Relaxed structures from a DFT study of Li on Zr's site in ZrO2 (P21/c)

They can include metastable forms and reference structures, such as a clean host or a free molecule. Learned potentials proposed many of the starting structures, and made any amorphous part.

A periodic cell (LiO96Zr47, net moment 1 μB), relaxed in HSE06:
144
Lattice="-4.2917 -10.4497 -5.2508 4.2917 -10.4497 5.2508 -11.1685 5.2249 5.2802" pbc="T T T"
Zr -3.366 -10.199 -3.72
O -4.939 -9.068 -2.777
O -4.52 -11.745 -2.504
O -4.477 -6.529 -2.5
O -7.704 -9.389 -2.036
O -2.63 -14.765 -1.841
O -2.616 -9.533 -1.849
O -2.6 -4.313 -1.83
Zr -6.075 -10.632 -1.555
Zr -6.075 -5.462 -1.516
Zr -3.837 -13.272 -1.111
Zr -8.976 -8.056 -1.088
Zr -3.804 -8.043 -1.081
O -2.125 -12.157 -0.789
O -7.3 -12.074 -0.767
O -12.409 -6.945 -0.773
O -2.105 -6.922 -0.762
O -2.013 -17.355 -0.716
O -7.293 -6.896 -0.73
O -0.232 -9.191 -0.179
O -0.159 -19.627 -0.13
O -5.393 -14.359 -0.131
O -0.209 -14.405 -0.124
O -10.535 -9.181 -0.082
O -5.377 -9.167 -0.135
O -5.381 -3.978 -0.121
O -0.223 -3.97 -0.112
O -10.521 -3.949 -0.125
O -4.927 -11.703 0.124
O -10.083 -6.499 0.144
O -4.94 -6.508 0.136
O -8.162 -8.807 0.74
O -3.043 -13.996 0.774
O -3.032 -8.748 0.786
O -13.322 -3.499 0.813
O -8.196 -3.539 0.781
O -3.044 -3.525 0.787
Zr -1.222 -17.974 1.061
Zr -1.38 -12.858 1.113
Zr -6.476 -12.815 1.102
Zr -11.647 -7.629 1.123
Zr -6.497 -7.619 1.114
Zr -11.621 -2.381 1.117
Zr -6.527 -2.407 1.087
Zr -1.364 -2.382 1.115
Zr -1.312 -7.613 1.15
Zr 0.797 -10.277 1.415
Zr -4.269 -15.466 1.513
Zr 0.942 -15.418 1.544
Zr -9.403 -10.237 1.548
Zr -4.215 -10.225 1.535
Zr -9.408 -5.011 1.54
Zr -4.253 -5.005 1.543
Zr 0.873 -5.024 1.544
Zr -4.401 0.14 1.565
O -2.586 -0.914 1.842
O -2.581 -16.692 1.867
O -7.7 -11.362 1.879
O -2.53 -11.363 1.854
O -7.727 -6.17 1.894
O -2.608 -6.172 1.865
O -12.849 -6.124 1.855
O -7.695 -0.908 1.868
O -0.61 -9.203 2.43
O -5.803 -14.331 2.497
O -0.659 -14.327 2.507
O -10.941 -9.097 2.522
O -5.792 -9.112 2.513
O -10.958 -3.885 2.502
O -5.826 -3.873 2.519
O -0.669 -3.831 2.508
O -5.854 1.332 2.599
O -0.27 -6.465 2.672
O -5.362 -17.027 2.765
O -10.511 -11.799 2.779
O -5.351 -11.79 2.754
O -0.167 -11.789 2.752
O -10.52 -6.568 2.774
O -5.384 -6.563 2.778
O -10.503 -1.35 2.773
O -5.365 -1.326 2.761
O -8.625 -14.767 3.426
O -3.461 -14.769 3.397
O -8.606 -9.512 3.428
O -3.45 -9.53 3.428
O -8.635 -4.314 3.434
O -3.48 -4.297 3.417
O -8.652 0.863 3.459
Zr -6.919 -15.905 3.733
Zr -6.904 -10.657 3.739
Zr -12.1 -5.456 3.725
Zr -1.768 -5.465 3.734
Zr -12.103 -10.68 3.759
Zr -1.695 -10.594 3.759
Zr -6.933 -5.438 3.754
Zr -12.068 -0.23 3.764
Zr -6.951 -0.228 3.776
Zr -4.653 -13.279 4.14
Li 0.491 -7.398 4.136
Zr -9.786 -13.265 4.163
Zr 0.474 -13.287 4.157
Zr -9.832 -8.064 4.166
Zr -4.677 -8.058 4.172
Zr -9.839 -2.832 4.172
Zr -4.674 -2.836 4.172
Zr -9.809 2.354 4.199
O 2.222 -12.162 4.466
O -8.097 -12.146 4.485
O -2.956 -12.146 4.468
O 1.511 -9.642 4.458
O -3 -6.929 4.488
O -8.13 -1.743 4.506
O -8.173 -6.866 4.562
O -6.274 -9.15 5.153
O -6.239 -3.946 5.154
O -1.184 -9.272 5.317
O -0.624 -11.784 5.377
O -10.847 -11.708 5.437
O -5.769 -11.7 5.386
O -10.98 -6.501 5.38
O -5.815 -6.481 5.415
O -0.703 -6.424 5.405
O -10.932 -1.291 5.387
O -5.808 -1.269 5.4
O -10.915 3.952 5.41
O 1.496 -9.134 5.658
O -3.898 -3.501 6.039
O -9.067 -8.682 6.09
O -3.941 -8.721 6.072
O -9.108 -3.52 6.145
O -9.057 1.713 6.069
Zr -2.171 -7.635 6.333
Zr -7.376 -7.57 6.404
Zr -7.381 -2.403 6.396
Zr -5.111 -10.214 6.79
Zr -5.076 -4.993 6.784
O -8.527 -11.331 7.117
O -3.404 -6.119 7.107
O -8.551 -0.89 7.114
O -8.601 -6.001 7.263
O -6.671 -9.091 7.78
O -6.69 -3.9 7.797
O -6.206 -6.575 8.042
Zr -7.64 -5.493 9.066

A periodic cell (LiO96Zr47, charge -2, net moment 1 μB), relaxed in HSE06:
144
Lattice="-4.2917 -10.4497 -5.2508 4.2917 -10.4497 5.2508 -11.1685 5.2249 5.2802" pbc="T T T"
Zr -3.38 -10.23 -3.728
O -4.927 -9.102 -2.751
O -4.491 -11.785 -2.493
O -4.488 -6.564 -2.491
O -2.617 -14.781 -1.838
O -2.611 -9.556 -1.834
O -7.703 -9.496 -1.84
O -2.619 -4.333 -1.829
Zr -6.07 -10.67 -1.523
Zr -6.075 -5.451 -1.516
Zr -3.828 -13.303 -1.083
Zr -3.814 -8.059 -1.096
Zr -8.989 -8.049 -1.124
O -2.063 -17.416 -0.806
O -2.111 -12.173 -0.795
O -7.277 -12.148 -0.757
O -12.404 -6.935 -0.82
O -7.246 -6.933 -0.763
O -2.097 -6.947 -0.802
O -0.206 -19.636 -0.13
O -5.419 -14.384 -0.107
O -0.235 -14.415 -0.123
O -10.55 -9.158 -0.075
O -5.367 -9.183 -0.118
O -0.219 -9.182 -0.131
O -10.52 -3.95 -0.1
O -5.376 -3.975 -0.108
O -0.228 -3.959 -0.126
O -4.931 -11.722 0.139
O -4.913 -6.511 0.138
O -10.104 -6.492 0.189
O -3.063 -13.98 0.788
O -8.198 -8.747 0.794
O -3.039 -8.74 0.789
O -13.342 -3.512 0.816
O -8.198 -3.522 0.807
O -3.043 -3.516 0.791
Zr -1.334 -18.065 1.099
Zr -1.368 -12.853 1.107
Zr -6.483 -12.844 1.117
Zr -11.647 -7.626 1.131
Zr -6.486 -7.625 1.116
Zr -1.331 -7.611 1.1
Zr -11.636 -2.378 1.125
Zr -6.486 -2.39 1.128
Zr -1.348 -2.382 1.115
Zr -4.296 -15.536 1.518
Zr 0.901 -15.452 1.532
Zr -9.395 -10.218 1.544
Zr -4.238 -10.224 1.538
Zr 0.907 -10.222 1.539
Zr -4.237 -5.015 1.543
Zr 0.89 -4.995 1.525
Zr -4.28 0.27 1.538
Zr -9.396 -5.001 1.557
O -2.518 -16.573 1.84
O -2.537 -11.36 1.836
O -2.523 -6.114 1.815
O -7.702 -11.366 1.86
O -12.837 -6.118 1.852
O -7.707 -6.145 1.864
O -7.682 -0.909 1.862
O -2.543 -0.904 1.852
O -5.839 -14.34 2.513
O -0.654 -14.327 2.509
O -10.969 -9.1 2.531
O -5.805 -9.125 2.507
O -0.661 -9.104 2.492
O -10.963 -3.89 2.521
O -5.823 -3.898 2.52
O -0.646 -3.866 2.505
O -5.755 1.272 2.609
O -0.201 -6.574 2.708
O -10.515 -11.792 2.773
O -5.354 -11.802 2.761
O -0.201 -11.792 2.765
O -10.522 -6.572 2.795
O -5.374 -6.565 2.755
O -10.534 -1.365 2.778
O -5.347 -1.375 2.765
O -5.263 -16.893 2.898
O -8.632 -14.768 3.417
O -3.451 -14.742 3.42
O -8.643 -9.55 3.437
O -3.458 -9.557 3.411
O 1.676 -9.554 3.414
O -8.63 -4.329 3.438
O -3.473 -4.297 3.405
O -8.65 0.88 3.457
Zr -6.913 -10.658 3.745
Zr -6.918 -5.464 3.737
Zr -6.891 -0.179 3.72
Zr -6.861 -15.894 3.776
Zr -12.082 -10.683 3.759
Zr -1.746 -10.669 3.754
Zr -12.078 -5.451 3.763
Zr -1.767 -5.493 3.772
Zr -12.072 -0.223 3.751
Zr -9.813 -13.286 4.174
Zr -4.651 -13.288 4.156
Zr 0.468 -13.288 4.167
Zr -9.841 -8.061 4.185
Zr -4.593 -8.053 4.223
Zr 0.429 -8.035 4.199
Zr -9.821 -2.829 4.172
Zr -4.671 -2.846 4.153
Zr -9.829 2.387 4.166
O -2.997 -6.881 4.416
O -8.116 -12.158 4.489
O -2.966 -12.156 4.487
O 2.186 -12.169 4.462
O -8.142 -6.934 4.486
O -8.117 -1.718 4.479
O -1.005 -9.268 5.101
O -6.324 -9.172 5.135
O -6.251 -3.938 5.146
O -0.488 -6.427 5.283
O -0.631 -11.764 5.403
O -10.924 -11.718 5.411
O -5.784 -11.714 5.388
O -10.958 -6.498 5.417
O -5.816 -6.467 5.395
O -10.936 -1.265 5.392
O -5.786 -1.251 5.392
O -10.947 3.953 5.406
O -3.994 -8.78 6.03
O 1.275 -8.735 6.049
O -3.889 -3.579 6.05
O -9.083 -8.725 6.078
O -9.067 -3.503 6.07
O -9.075 1.736 6.065
Li -2.323 -7.849 6.23
Zr -7.351 -7.628 6.362
Zr -7.372 -2.358 6.356
Zr -5.09 -10.2 6.778
Zr -5.185 -4.961 6.792
O -8.55 -11.34 7.106
O -3.426 -6.195 7.112
O -8.545 -6.12 7.112
O -8.55 -0.873 7.099
O -6.681 -9.098 7.784
O -6.691 -3.868 7.768
O -6.205 -6.556 8.017
Zr -7.809 -5.442 9.007

A periodic cell (LiO96Zr47, charge -1), relaxed in HSE06:
144
Lattice="-4.2917 -10.4497 -5.2508 4.2917 -10.4497 5.2508 -11.1685 5.2249 5.2802" pbc="T T T"
Zr -3.367 -10.194 -3.72
O -4.929 -9.092 -2.766
O -4.504 -11.761 -2.491
O -4.499 -6.546 -2.5
O -7.672 -9.377 -2.057
O -2.61 -14.734 -1.864
O -2.602 -9.524 -1.85
O -2.615 -4.336 -1.833
Zr -6.065 -10.646 -1.557
Zr -6.074 -5.467 -1.518
Zr -3.829 -13.278 -1.108
Zr -8.967 -8.061 -1.104
Zr -3.816 -8.048 -1.093
O -2.121 -12.148 -0.777
O -12.424 -6.926 -0.766
O -2.112 -6.922 -0.764
O -2.046 -17.275 -0.712
O -7.304 -12.072 -0.748
O -7.298 -6.89 -0.722
O -0.225 -9.185 -0.18
O -0.126 -19.615 -0.112
O -5.387 -14.36 -0.132
O -0.204 -14.399 -0.127
O -10.528 -9.176 -0.105
O -5.383 -9.168 -0.133
O -5.385 -3.976 -0.116
O -0.222 -3.974 -0.113
O -10.51 -3.946 -0.123
O -4.931 -11.705 0.13
O -10.086 -6.497 0.146
O -4.944 -6.51 0.141
O -8.158 -8.814 0.728
O -3.033 -14.005 0.77
O -3.042 -8.753 0.781
O -3.045 -3.556 0.786
O -13.296 -3.513 0.811
O -8.184 -3.533 0.792
Zr -1.313 -18.016 1.019
Zr -1.375 -12.852 1.117
Zr -6.485 -12.821 1.107
Zr -11.652 -7.623 1.118
Zr -6.498 -7.62 1.116
Zr -1.319 -7.613 1.144
Zr -11.617 -2.381 1.118
Zr -6.503 -2.389 1.098
Zr -1.36 -2.406 1.124
Zr 0.792 -10.259 1.44
Zr -4.27 -15.469 1.511
Zr 0.925 -15.443 1.539
Zr -9.402 -10.233 1.543
Zr -4.223 -10.225 1.534
Zr -9.4 -5.007 1.541
Zr 0.88 -5.031 1.545
Zr -4.305 0.191 1.486
Zr -4.251 -5.01 1.553
O -2.606 -16.695 1.888
O -7.703 -11.362 1.887
O -2.549 -11.377 1.857
O -7.728 -6.176 1.903
O -2.609 -6.185 1.875
O -12.847 -6.129 1.865
O -2.584 -0.977 1.878
O -7.7 -0.907 1.867
O -0.665 -9.209 2.405
O -5.803 -14.333 2.498
O -0.665 -14.338 2.503
O -10.93 -9.086 2.509
O -5.802 -9.112 2.513
O -10.947 -3.881 2.503
O -5.822 -3.875 2.524
O -0.665 -3.854 2.513
O -5.812 1.331 2.563
O -0.182 -11.797 2.75
O -0.258 -6.489 2.671
O -5.35 -1.321 2.745
O -5.368 -17.025 2.773
O -10.503 -11.784 2.778
O -5.356 -11.793 2.761
O -10.515 -6.561 2.782
O -5.388 -6.566 2.786
O -10.504 -1.343 2.775
O -8.614 -14.751 3.425
O -3.459 -14.762 3.4
O -8.603 -9.502 3.426
O -3.466 -9.535 3.427
O -8.628 -4.312 3.437
O -3.47 -4.3 3.421
O -8.639 0.893 3.445
Zr -6.921 -15.901 3.733
Zr -6.904 -10.658 3.746
Zr -12.093 -5.453 3.731
Zr -1.747 -5.487 3.739
Zr -6.931 -0.224 3.749
Zr -12.094 -10.669 3.76
Zr -1.702 -10.593 3.755
Zr -6.931 -5.437 3.764
Zr -12.075 -0.232 3.764
Zr -4.643 -13.278 4.148
Li 0.565 -7.681 4.089
Zr -9.795 -13.263 4.171
Zr 0.472 -13.3 4.158
O 1.626 -9.479 4.227
Zr -9.824 -8.058 4.174
Zr -4.682 -8.061 4.178
Zr -9.83 -2.826 4.175
Zr -4.667 -2.833 4.167
Zr -9.829 2.379 4.189
O 2.21 -12.218 4.478
O -8.101 -12.134 4.494
O -2.951 -12.142 4.48
O -3.007 -6.932 4.488
O -8.122 -1.731 4.498
O -8.175 -6.86 4.575
O -6.275 -9.152 5.158
O -6.243 -3.944 5.158
O -1.188 -9.261 5.275
O -0.605 -11.774 5.37
O -10.871 -11.725 5.436
O -5.766 -11.698 5.39
O -10.975 -6.488 5.394
O -5.822 -6.48 5.425
O -0.72 -6.422 5.418
O -10.933 -1.29 5.382
O -5.803 -1.263 5.395
O -10.953 3.967 5.424
O 1.531 -9.129 5.632
O -3.904 -3.505 6.044
O -9.072 -8.689 6.1
O -3.939 -8.725 6.067
O -9.108 -3.509 6.142
O -9.061 1.719 6.057
Zr -2.17 -7.633 6.331
Zr -7.389 -7.551 6.432
Zr -7.374 -2.397 6.397
Zr -5.114 -10.206 6.795
Zr -5.099 -4.995 6.809
O -8.532 -11.339 7.117
O -3.416 -6.127 7.117
O -8.544 -0.885 7.109
O -8.623 -5.999 7.263
O -6.678 -9.088 7.785
O -6.69 -3.877 7.805
O -6.243 -6.556 8.052
Zr -7.768 -5.445 9.124

A periodic cell (LiO96Zr47, charge -2, net moment 1 μB), relaxed in HSE06:
144
Lattice="-4.2917 -10.4497 -5.2508 4.2917 -10.4497 5.2508 -11.1685 5.2249 5.2802" pbc="T T T"
Zr -3.387 -10.221 -3.732
O -4.936 -9.094 -2.752
O -4.502 -11.771 -2.496
O -4.485 -6.552 -2.498
O -7.749 -9.51 -1.889
O -2.627 -14.773 -1.834
O -2.612 -9.543 -1.837
O -2.609 -4.336 -1.833
Zr -6.059 -10.665 -1.54
Zr -6.072 -5.445 -1.515
Zr -3.817 -13.28 -1.105
Zr -8.985 -8.056 -1.083
Zr -3.811 -8.058 -1.091
O -7.283 -12.128 -0.778
O -2.11 -12.148 -0.784
O -12.418 -6.938 -0.765
O -7.272 -6.935 -0.776
O -2.109 -6.934 -0.78
O -2.027 -17.379 -0.707
O -0.217 -9.166 -0.154
O -0.216 -19.615 -0.118
O -0.231 -14.409 -0.114
O -5.386 -14.346 -0.14
O -10.545 -9.184 -0.081
O -5.397 -9.174 -0.132
O -10.524 -3.959 -0.118
O -5.391 -3.97 -0.11
O -0.231 -3.97 -0.124
O -4.936 -11.7 0.124
O -10.087 -6.505 0.147
O -4.939 -6.502 0.132
O -3.049 -13.957 0.785
O -8.196 -8.762 0.784
O -3.072 -8.738 0.788
O -13.338 -3.519 0.809
O -8.21 -3.512 0.808
O -3.047 -3.537 0.794
Zr -1.285 -17.99 1.086
Zr -6.488 -12.835 1.1
Zr -1.345 -12.824 1.117
Zr -11.668 -7.622 1.133
Zr -6.493 -7.623 1.106
Zr -1.321 -7.628 1.136
Zr -11.635 -2.39 1.114
Zr -6.513 -2.402 1.098
Zr -1.35 -2.384 1.101
Zr -4.255 -15.447 1.511
Zr 0.926 -15.434 1.532
Zr -4.233 -10.23 1.536
Zr -9.409 -5.01 1.538
Zr -4.24 -5.014 1.549
Zr 0.874 -5.032 1.537
Zr -4.362 0.157 1.541
Zr -9.414 -10.228 1.559
Zr 0.898 -10.189 1.593
O -7.7 -6.134 1.845
O -2.559 -0.913 1.832
O -2.517 -16.533 1.854
O -7.701 -11.351 1.856
O -2.565 -11.375 1.852
O -2.595 -6.173 1.862
O -12.845 -6.119 1.869
O -7.689 -0.895 1.861
O -0.776 -9.197 2.404
O -5.81 -14.331 2.499
O -0.653 -14.328 2.514
O -10.954 -9.087 2.532
O -5.816 -9.113 2.507
O -10.961 -3.884 2.509
O -5.816 -3.884 2.519
O -0.661 -3.853 2.501
O -5.842 1.336 2.585
O -0.242 -6.504 2.66
O -5.348 -17.027 2.778
O -10.514 -11.793 2.783
O -5.369 -11.797 2.757
O -0.207 -11.806 2.767
O -10.513 -6.557 2.782
O -5.379 -6.576 2.765
O -10.504 -1.351 2.762
O -5.372 -1.344 2.77
O -8.622 -14.774 3.433
O -3.484 -14.77 3.44
O -3.492 -9.562 3.436
O 1.669 -9.6 3.414
O -8.633 -9.546 3.439
O -8.632 -4.331 3.425
O -3.474 -4.328 3.431
O -8.653 0.89 3.455
Zr -6.921 -15.91 3.728
Zr -6.924 -10.671 3.738
Zr -1.711 -10.595 3.747
Zr -6.931 -5.454 3.743
Zr -1.727 -5.495 3.735
Zr -12.112 -10.705 3.782
Li 0.728 -7.864 3.836
Zr -12.073 -5.441 3.768
Zr -12.069 -0.237 3.756
Zr -6.946 -0.217 3.766
Zr -9.826 -13.289 4.171
Zr -4.66 -13.271 4.155
Zr 0.47 -13.295 4.158
Zr -9.847 -8.055 4.185
Zr -4.673 -8.065 4.169
Zr -4.67 -2.857 4.169
Zr -9.833 -2.839 4.171
Zr -9.849 2.403 4.185
O -8.107 -12.171 4.475
O -2.963 -12.151 4.48
O 2.193 -12.202 4.454
O -2.98 -6.958 4.467
O -8.122 -6.943 4.476
O -8.12 -1.723 4.486
O -6.25 -9.185 5.141
O -6.24 -3.963 5.144
O -1.164 -9.277 5.278
O -0.619 -11.782 5.385
O -10.852 -11.706 5.425
O -5.782 -11.714 5.39
O -10.952 -6.493 5.414
O -5.793 -6.495 5.391
O -0.735 -6.38 5.433
O -10.928 -1.281 5.371
O -5.799 -1.269 5.403
O -10.947 3.954 5.419
O -9.057 -8.732 6.065
O -3.93 -8.722 6.069
O -9.06 -3.506 6.061
O -3.908 -3.51 6.053
O -9.074 1.724 6.074
Zr -2.137 -7.635 6.322
O 1.216 -8.71 6.362
Zr -7.347 -7.606 6.381
Zr -7.361 -2.394 6.384
Zr -5.101 -10.215 6.793
Zr -5.096 -5.024 6.804
O -8.535 -11.35 7.111
O -8.548 -6.138 7.095
O -3.396 -6.133 7.109
O -8.551 -0.899 7.118
O -6.675 -9.107 7.776
O -6.66 -3.88 7.774
O -6.212 -6.568 8.018
Zr -7.857 -5.41 8.987

A periodic cell (LiO96Zr47, charge -3), relaxed in HSE06:
144
Lattice="-4.2917 -10.4497 -5.2508 4.2917 -10.4497 5.2508 -11.1685 5.2249 5.2802" pbc="T T T"
Zr -3.38 -10.229 -3.725
O -4.926 -9.1 -2.748
O -4.492 -11.789 -2.494
O -4.484 -6.566 -2.492
O -2.621 -14.795 -1.832
O -2.617 -9.564 -1.819
O -7.699 -9.496 -1.841
O -2.617 -4.34 -1.824
Zr -6.069 -10.668 -1.527
Zr -6.074 -5.451 -1.52
Zr -3.832 -13.308 -1.084
Zr -3.815 -8.059 -1.092
Zr -8.991 -8.049 -1.119
O -2.062 -17.424 -0.808
O -2.109 -12.184 -0.8
O -7.263 -12.145 -0.777
O -12.423 -6.953 -0.755
O -2.092 -6.955 -0.808
O -7.233 -6.94 -0.768
O -0.215 -19.636 -0.123
O -5.426 -14.383 -0.11
O -0.235 -14.416 -0.122
O -10.554 -9.167 -0.066
O -5.367 -9.185 -0.114
O -0.218 -9.183 -0.132
O -10.526 -3.959 -0.111
O -5.371 -3.981 -0.112
O -0.23 -3.963 -0.127
O -4.921 -11.721 0.135
O -4.906 -6.511 0.14
O -10.097 -6.515 0.179
O -3.065 -13.981 0.787
O -8.198 -8.743 0.799
O -3.043 -8.733 0.799
O -13.358 -3.498 0.834
O -8.2 -3.531 0.802
O -3.045 -3.509 0.799
Zr -1.338 -18.064 1.099
Zr -1.37 -12.86 1.105
Zr -6.488 -12.838 1.115
Zr -11.65 -7.622 1.131
Zr -6.488 -7.62 1.118
Zr -1.329 -7.612 1.098
Zr -11.631 -2.395 1.112
Zr -6.492 -2.396 1.124
Zr -1.346 -2.379 1.113
Zr -4.307 -15.539 1.52
Zr 0.908 -15.454 1.531
Zr -9.399 -10.216 1.544
Zr -4.241 -10.228 1.541
Zr 0.906 -10.223 1.54
Zr -9.409 -5.012 1.532
Zr -4.238 -5.015 1.544
Zr 0.897 -5.009 1.526
Zr -4.289 0.272 1.541
O -2.51 -16.564 1.831
O -2.534 -11.359 1.827
O -2.513 -6.1 1.8
O -2.54 -0.896 1.841
O -7.687 -11.332 1.852
O -12.844 -6.118 1.868
O -7.706 -6.143 1.855
O -7.683 -0.911 1.858
O -5.811 -14.312 2.512
O -0.648 -14.328 2.507
O -10.971 -9.106 2.539
O -5.802 -9.114 2.511
O -0.665 -9.108 2.488
O -10.969 -3.902 2.515
O -5.823 -3.898 2.508
O -0.644 -3.87 2.504
O -5.756 1.26 2.628
O -0.202 -6.583 2.704
O -10.507 -11.793 2.77
O -5.353 -11.79 2.762
O -0.203 -11.797 2.766
O -10.522 -6.575 2.792
O -5.373 -6.56 2.754
O -10.531 -1.377 2.773
O -5.351 -1.376 2.764
O -5.229 -16.915 2.883
O -3.444 -14.748 3.419
O -3.466 -9.578 3.417
O 1.676 -9.554 3.41
O -8.646 -9.548 3.441
O -8.636 -4.337 3.428
O -3.482 -4.313 3.422
O -8.642 -14.759 3.47
O -8.653 0.872 3.461
Zr -6.918 -15.946 3.682
Zr -6.915 -10.66 3.747
Zr -6.914 -5.457 3.743
Zr -12.065 -0.229 3.744
Zr -6.892 -0.185 3.727
Zr -12.083 -10.689 3.752
Zr -1.751 -10.679 3.756
Zr -12.078 -5.454 3.765
Zr -1.768 -5.498 3.77
Zr -9.83 -13.286 4.171
Zr -4.67 -13.304 4.152
Zr 0.474 -13.287 4.168
Zr -9.84 -8.062 4.187
Zr -4.6 -8.058 4.217
Zr 0.423 -8.043 4.201
Zr -9.811 -2.837 4.167
Zr -4.675 -2.842 4.16
Zr -9.828 2.382 4.173
O -2.986 -6.912 4.374
O -8.118 -12.159 4.482
O -2.966 -12.169 4.482
O 2.191 -12.172 4.459
O -8.142 -6.931 4.488
O -8.11 -1.736 4.476
O -0.984 -9.293 5.089
O -6.331 -9.182 5.136
O -6.244 -3.947 5.125
O -0.487 -6.423 5.271
O -0.632 -11.777 5.406
O -10.927 -11.715 5.409
O -5.781 -11.718 5.385
O -10.962 -6.499 5.416
O -5.807 -6.489 5.392
O -10.932 -1.269 5.387
O -5.787 -1.249 5.391
O -10.946 3.956 5.41
O -4.005 -8.767 6.034
O -9.082 -8.724 6.08
O 1.27 -8.728 6.056
O -9.061 -3.515 6.066
O -3.928 -3.467 6.068
O -9.08 1.719 6.081
Li -2.471 -7.613 6.294
Zr -7.342 -7.622 6.366
Zr -7.342 -2.398 6.361
Zr -5.088 -10.2 6.773
Zr -5.043 -5.032 6.817
O -8.543 -11.339 7.1
O -8.556 -6.128 7.11
O -3.396 -6.048 7.129
O -8.543 -0.895 7.099
O -6.681 -9.111 7.78
O -6.68 -3.879 7.78
O -6.228 -6.578 8.028
Zr -7.793 -5.435 8.992
